Relaxed surfaces of Mo4Al6Ba3La10Sr2O35 (Immm)

Miller indices refer to the conventional cell with roughly a = 19.5 Å, b = 3.9 Å, c = 20.4 Å. A slab's termination, or an adsorbate's site, needn't be the most stable one. Unless it was free, the lattice is the bulk crystal's, which may come from another functional.

A (101) slab (12 Al, 6 Ba, 20 La, 8 Mo, 70 O and 4 Sr atoms), relaxed in r2SCAN with the first 38 atoms held:
120
Lattice="7.8918 0 0 -1.9729 14.0766 0 0 0 29.8631" pbc="T T F"
Sr 1.973 2.69 12.357
Sr 5.919 2.69 12.357
O 0 1.581 13.419
O 3.946 1.581 13.419
O 1.973 7.026 13.388
O 5.919 7.026 13.388
O 1.973 9.695 13.367
O 5.919 9.695 13.367
O 1.973 12.7 13.494
O 5.919 12.7 13.494
O 0 4.555 13.61
O 3.946 4.555 13.61
La 0 8.675 14.633
La 3.946 8.675 14.633
Ba 1.973 0 14.932
Ba 5.919 0 14.932
O 1.973 2.961 14.942
O 5.919 2.961 14.942
O 0 11.116 14.921
O 3.946 11.116 14.921
Mo 1.973 11.184 14.886
Mo 5.919 11.184 14.886
Mo 0 2.893 14.977
Mo 3.946 2.893 14.977
La 1.973 5.402 15.23
La 5.919 5.402 15.23
O 1.973 9.522 16.253
O 5.919 9.522 16.253
O 0 1.376 16.369
O 3.946 1.376 16.369
O 1.973 12.496 16.444
O 5.919 12.496 16.444
O 0 4.382 16.496
O 3.946 4.382 16.496
O 0 7.051 16.475
O 3.946 7.051 16.475
Sr 0 11.387 17.506
Sr 3.946 11.387 17.506
O 1.98 4.603 8.06
O 5.924 4.585 8.137
O 1.999 1.843 8.158
O 5.894 1.81 8.181
O 1.982 7.636 8.282
La 0.051 3.405 8.569
La 3.919 3.391 8.552
O 3.417 10.957 8.797
O 0.156 11.21 9.043
Al 2.037 5.953 9.211
La 0.137 8.393 9.349
La 3.786 8.615 9.299
Al 6.269 11.185 9.342
La 5.927 0.127 9.401
O -0.052 5.988 9.353
O 3.988 5.978 9.361
La 1.981 0.191 9.458
Al 5.896 5.721 9.479
Al 1.875 11.227 9.522
O 5.93 12.741 10.17
O 0.024 1.512 10.427
O 5.917 7.359 10.415
O 1.979 12.761 10.392
O 3.933 1.475 10.504
O 1.875 9.816 10.628
O 5.972 9.96 10.589
O 1.966 7.222 10.719
O 1.977 4.615 10.83
O 5.918 4.655 10.955
La 0.054 5.923 11.813
La 3.899 5.957 11.814
Al 5.926 8.51 11.933
Mo 0.004 0.087 11.99
O 2.002 0.09 12.003
Mo 3.951 0.075 12.04
O 5.897 0.089 11.966
O -0.029 8.439 11.998
Al 1.957 8.483 12.022
O 3.966 8.497 11.954
Ba 3.991 11.312 12.016
Ba -0.004 11.315 12.134
Ba 5.923 2.762 17.729
Ba 1.928 2.764 17.847
Al 3.962 5.593 17.841
Mo 1.968 14.002 17.823
Al -0.007 5.567 17.93
O 1.953 5.58 17.909
O 5.948 5.638 17.865
O 0.021 13.987 17.897
O 3.917 13.987 17.86
Mo 5.915 13.989 17.873
La 2.02 8.12 18.049
La 5.865 8.153 18.05
O 0.001 9.421 18.908
O 3.941 9.461 19.033
O 3.953 6.855 19.144
O 4.044 4.26 19.235
O -0.053 4.116 19.274
O 0.002 6.717 19.449
O 1.986 12.601 19.359
O 5.894 12.565 19.436
O 3.94 1.315 19.472
O -0.011 1.336 19.693
Al 4.044 2.85 20.341
Al 0.022 8.355 20.384
La 3.938 13.885 20.405
Al -0.35 2.892 20.521
La 5.782 5.683 20.514
O 1.931 8.098 20.502
O 5.97 8.089 20.511
La -0.008 13.949 20.462
La 2.133 5.462 20.564
Al 3.882 8.123 20.652
O 5.762 2.867 20.821
O 2.502 3.119 21.066
La 1.999 10.686 21.311
La 5.868 10.672 21.294
O 3.937 6.44 21.581
O -0.005 9.491 21.726
O 3.92 12.234 21.705
O 0.025 12.267 21.682
O 3.939 9.473 21.803
